Relaxed structures: P63/mmc Be(0001) on P42/mnm SnO2(100)

11 cells of Be(0001) on 3 of SnO2(100), with [5-4-10] along [01-1]; the film is strained by −2.1% and −4.2% in the plane and −0.4% along its normal. The learned potential PET-MAD placed the film on the substrate, for up to three pairs of terminations. DFT then relaxed up to 6 Å on each side of the interface, with the rest of the substrate held and the rest of the film rigid, and the same atoms of each slab alone.

The interface (Be66O48Sn24), relaxed in r2SCAN+rVV10:
138
Lattice="3.2048 4.7519 0 -6.4097 4.7519 0 0 0 43.2" pbc="T T F"
O -0.001 1.725 7.057
O -3.206 6.477 7.057
O -0.001 6.477 7.057
Sn -1.603 2.321 8.091
Sn -4.808 7.073 8.091
Sn -1.603 7.073 8.091
O -3.205 3.425 8.95
O 0 3.425 8.95
O -3.205 8.177 8.95
O -4.809 5.725 9.608
O -1.604 5.725 9.608
O 1.601 5.725 9.608
Sn -0.001 0.005 10.493
Sn -3.206 4.757 10.493
Sn -0.001 4.757 10.493
O -4.809 3.822 11.4
O -1.604 3.822 11.4
O 1.601 3.822 11.4
O 0 1.451 11.952
O -3.205 6.203 11.952
O 0 6.203 11.952
Sn -1.602 2.376 12.865
Sn 1.602 2.376 12.865
Sn -1.602 7.128 12.865
O -3.205 3.299 13.788
O 0 3.3 13.788
O -3.205 8.052 13.788
O -4.807 5.676 14.317
O -1.602 5.676 14.317
O 1.602 5.676 14.317
Sn 0 0 15.241
Sn -3.205 4.752 15.241
Sn 0 4.752 15.241
O -4.807 3.828 16.164
O -1.602 3.828 16.164
O 1.602 3.828 16.164
O 0 1.452 16.693
O -3.205 6.204 16.693
O 0 6.204 16.693
Sn -1.602 2.376 17.617
Sn 1.602 2.376 17.617
Sn -1.602 7.128 17.617
O -3.205 3.299 18.54
O 0 3.3 18.54
O -3.205 8.052 18.54
O -4.807 5.676 19.069
O -1.602 5.676 19.069
O 1.602 5.676 19.069
Sn 0 0 19.993
Sn -3.205 4.752 19.993
Sn 0 4.752 19.993
O -1.599 3.842 20.935
O 1.607 3.852 20.945
O -4.804 3.864 20.952
O 0.012 1.456 21.42
O -3.172 6.222 21.443
O -0.004 6.226 21.423
Sn -1.603 2.349 22.336
Sn -4.785 7.114 22.335
Sn -1.578 7.161 22.377
O 0.006 3.188 23.321
O -3.161 3.286 23.358
O -3.2 7.975 23.415
O -4.788 5.616 23.759
O 1.612 5.585 23.751
O -1.51 5.674 23.789
Sn 0.046 4.664 24.716
Sn -3.146 4.858 24.728
Sn 0.026 0.062 24.762
O -2.492 2.153 26.247
O -1.643 7.856 26.228
O 1.167 2.568 26.296
Be -0.772 6.646 26.52
Be -2.132 3.289 27.249
Be -0.497 4.592 27.187
Be -2.529 5.365 27.19
Be -4.506 6.275 27.213
Be 0.072 0.265 27.263
Be -0.064 2.451 27.28
Be 1.624 3.724 27.266
Be -4.282 4.143 27.291
Be 1.321 5.884 27.271
Be -2.73 7.553 27.31
Be -0.651 1.292 29.018
Be -0.926 3.426 29.013
Be -2.98 4.247 29.008
Be 0.786 4.721 29.01
Be -5.024 5.138 29.026
Be -1.214 5.652 28.959
Be -3.252 6.433 29.028
Be -3.547 8.574 29.016
Be -2.676 2.131 29.186
Be 1.129 2.549 29.199
Be -1.498 7.745 29.203
Be -0.422 4.61 30.85
Be 0.163 0.282 30.853
Be -0.146 2.45 30.889
Be -2.175 3.309 30.9
Be 1.609 3.742 30.893
Be -4.213 4.173 30.898
Be -2.462 5.463 30.854
Be 1.325 5.893 30.907
Be -4.506 6.326 30.902
Be -0.721 6.757 30.889
Be -2.772 7.627 30.903
Be -0.634 1.269 32.696
Be -2.673 2.133 32.696
Be 1.114 2.565 32.696
Be -0.925 3.429 32.696
Be -2.965 4.293 32.696
Be 0.823 4.725 32.696
Be -5.004 5.157 32.696
Be -1.217 5.589 32.696
Be -3.256 6.453 32.696
Be -1.508 7.749 32.696
Be -3.547 8.613 32.696
Be 0.149 0.285 34.48
Be -0.142 2.445 34.48
Be -2.182 3.309 34.48
Be 1.606 3.741 34.48
Be -4.221 4.173 34.48
Be -0.434 4.605 34.48
Be -2.473 5.469 34.48
Be 1.314 5.901 34.48
Be -4.513 6.333 34.48
Be -0.725 6.765 34.48
Be -2.765 7.629 34.48
Be -0.634 1.271 36.322
Be -2.674 2.135 36.322
Be 1.114 2.567 36.322
Be -0.925 3.431 36.322
Be -2.965 4.295 36.322
Be 0.823 4.727 36.322
Be -5.004 5.159 36.322
Be -1.217 5.591 36.322
Be -3.256 6.455 36.322
Be -1.508 7.751 36.322
Be -3.547 8.615 36.322

The strained slab of P63/mmc Be(0001) alone (Be66), relaxed in r2SCAN+rVV10:
66
Lattice="3.2048 4.7519 0 -6.4097 4.7519 0 0 0 22.4" pbc="T T F"
Be 0.193 0.301 6.605
Be -0.099 2.461 6.605
Be -2.138 3.325 6.605
Be 1.649 3.757 6.605
Be -4.178 4.189 6.605
Be -0.39 4.621 6.605
Be -2.43 5.485 6.605
Be 1.358 5.917 6.605
Be -4.469 6.349 6.605
Be -0.681 6.781 6.605
Be -2.721 7.645 6.605
Be -0.59 1.276 8.455
Be -2.629 2.14 8.455
Be 1.158 2.572 8.455
Be -0.881 3.436 8.455
Be -2.921 4.3 8.455
Be 0.867 4.732 8.455
Be -4.96 5.164 8.455
Be -1.173 5.596 8.455
Be -3.212 6.46 8.455
Be -1.464 7.756 8.455
Be -3.503 8.62 8.455
Be -0.082 2.467 10.271
Be -2.122 3.331 10.271
Be 1.666 3.763 10.271
Be -4.161 4.195 10.271
Be -0.374 4.627 10.271
Be -6.201 5.059 10.271
Be -2.413 5.491 10.271
Be 1.374 5.923 10.271
Be -4.453 6.354 10.271
Be -0.665 6.787 10.271
Be -2.705 7.651 10.271
Be -0.587 1.282 12.086
Be -2.626 2.146 12.086
Be 1.161 2.578 12.086
Be -0.878 3.442 12.086
Be -2.918 4.306 12.086
Be 0.87 4.738 12.086
Be -4.957 5.17 12.086
Be -1.17 5.602 12.086
Be -3.209 6.466 12.086
Be -1.461 7.762 12.086
Be -3.5 8.626 12.086
Be 0.196 0.297 13.87
Be -0.095 2.457 13.87
Be -2.135 3.321 13.87
Be 1.653 3.753 13.87
Be -4.174 4.185 13.87
Be -0.387 4.617 13.87
Be -2.426 5.481 13.87
Be 1.361 5.913 13.87
Be -4.466 6.345 13.87
Be -0.678 6.777 13.87
Be -2.718 7.641 13.87
Be -0.587 1.284 15.711
Be -2.627 2.148 15.711
Be 1.161 2.58 15.711
Be -0.878 3.444 15.711
Be -2.918 4.308 15.711
Be 0.87 4.74 15.711
Be -4.957 5.172 15.711
Be -1.17 5.604 15.711
Be -3.209 6.468 15.711
Be -1.461 7.764 15.711
Be -3.501 8.628 15.711
